Relaxed structures: SbI3 on Bi2Te3

In the stack, the two sheets are strained by up to about 3% to share a cell.

The stack (Bi26I24Sb8Te39), relaxed in r2SCAN+rVV10:
97
Lattice="15.3253 0 0 -7.6627 13.2721 0 0 0 28.8122" pbc="T T F"
Te 11.198 1.018 6.887
Te 7.072 2.043 6.889
Te 2.946 3.065 6.887
Te -1.179 4.082 6.886
Te 10.022 5.104 6.889
Te 5.896 6.127 6.889
Te 1.769 7.147 6.888
Te -2.357 8.168 6.889
Te 8.844 9.189 6.888
Te 4.716 10.208 6.887
Te 0.587 11.23 6.889
Te -3.539 12.253 6.887
Te 7.661 13.271 6.887
Bi 8.841 0.343 8.668
Bi 4.716 1.364 8.665
Bi 0.59 2.382 8.663
Bi 11.787 3.401 8.666
Bi 7.663 4.423 8.669
Bi 3.538 5.444 8.664
Bi -0.59 6.462 8.66
Bi 10.609 7.484 8.665
Bi 6.486 8.507 8.662
Bi 2.359 9.53 8.66
Bi -1.77 10.552 8.661
Bi -5.895 11.571 8.662
Bi 5.304 12.594 8.664
Te 2.352 0.687 10.781
Te 13.553 1.688 10.777
Te 9.43 2.718 10.775
Te 5.308 3.749 10.777
Te 1.181 4.756 10.772
Te -2.947 5.772 10.773
Te 8.262 6.808 10.78
Te 4.138 7.832 10.776
Te -0.005 8.851 10.775
Te -4.133 9.874 10.78
Te 7.08 10.891 10.785
Te 2.946 11.913 10.777
Te -1.192 12.942 10.775
Bi 11.197 1.017 12.903
Bi 7.069 2.048 12.903
Bi 2.953 3.063 12.895
Bi -1.178 4.067 12.879
Bi 10.02 5.095 12.901
Bi 5.908 6.133 12.892
Bi 1.775 7.147 12.851
Bi -2.369 8.159 12.863
Bi 8.843 9.19 12.904
Bi 4.722 10.218 12.885
Bi 0.578 11.241 12.867
Bi -3.547 12.257 12.892
Bi -7.66 13.269 12.903
Te -0.582 6.456 14.617
Te 2.34 9.536 14.623
Te -1.785 10.534 14.637
Te 8.826 0.34 14.681
Te 4.72 1.364 14.682
Te 0.608 2.385 14.677
Te 11.801 3.395 14.677
Te 7.667 4.428 14.688
Te 3.55 5.466 14.654
Te 10.612 7.467 14.675
Te 6.476 8.52 14.678
Te -5.897 11.568 14.692
Te 5.301 12.598 14.685
I 2.973 0.162 18.277
I 10.651 0.167 18.277
I -1.047 2.488 18.278
I 6.631 2.481 18.271
I 2.787 4.478 18.296
I 10.449 4.504 18.279
I 6.821 6.792 18.274
I -4.847 9.136 18.276
I 6.645 11.118 18.266
I -0.879 6.832 18.367
I 2.836 9.083 18.368
I -0.983 11.161 18.353
Sb 4.151 2.375 20.031
Sb 11.806 2.384 20.03
Sb 7.978 4.592 20.029
Sb 7.966 9.02 20.019
Sb -3.532 11.235 20.031
Sb 4.144 11.238 20.038
Sb 0.314 4.582 20.057
Sb 0.307 9.022 20.073
I 5.303 0.175 21.773
I 12.972 0.187 21.768
I 1.642 2.473 21.772
I 9.304 2.478 21.768
I -2.198 4.49 21.775
I 5.464 4.489 21.763
I 1.477 6.785 21.787
I 9.133 6.804 21.762
I -2.197 9.121 21.781
I 5.49 9.118 21.767
I -6.022 11.129 21.763
I 1.669 11.152 21.787
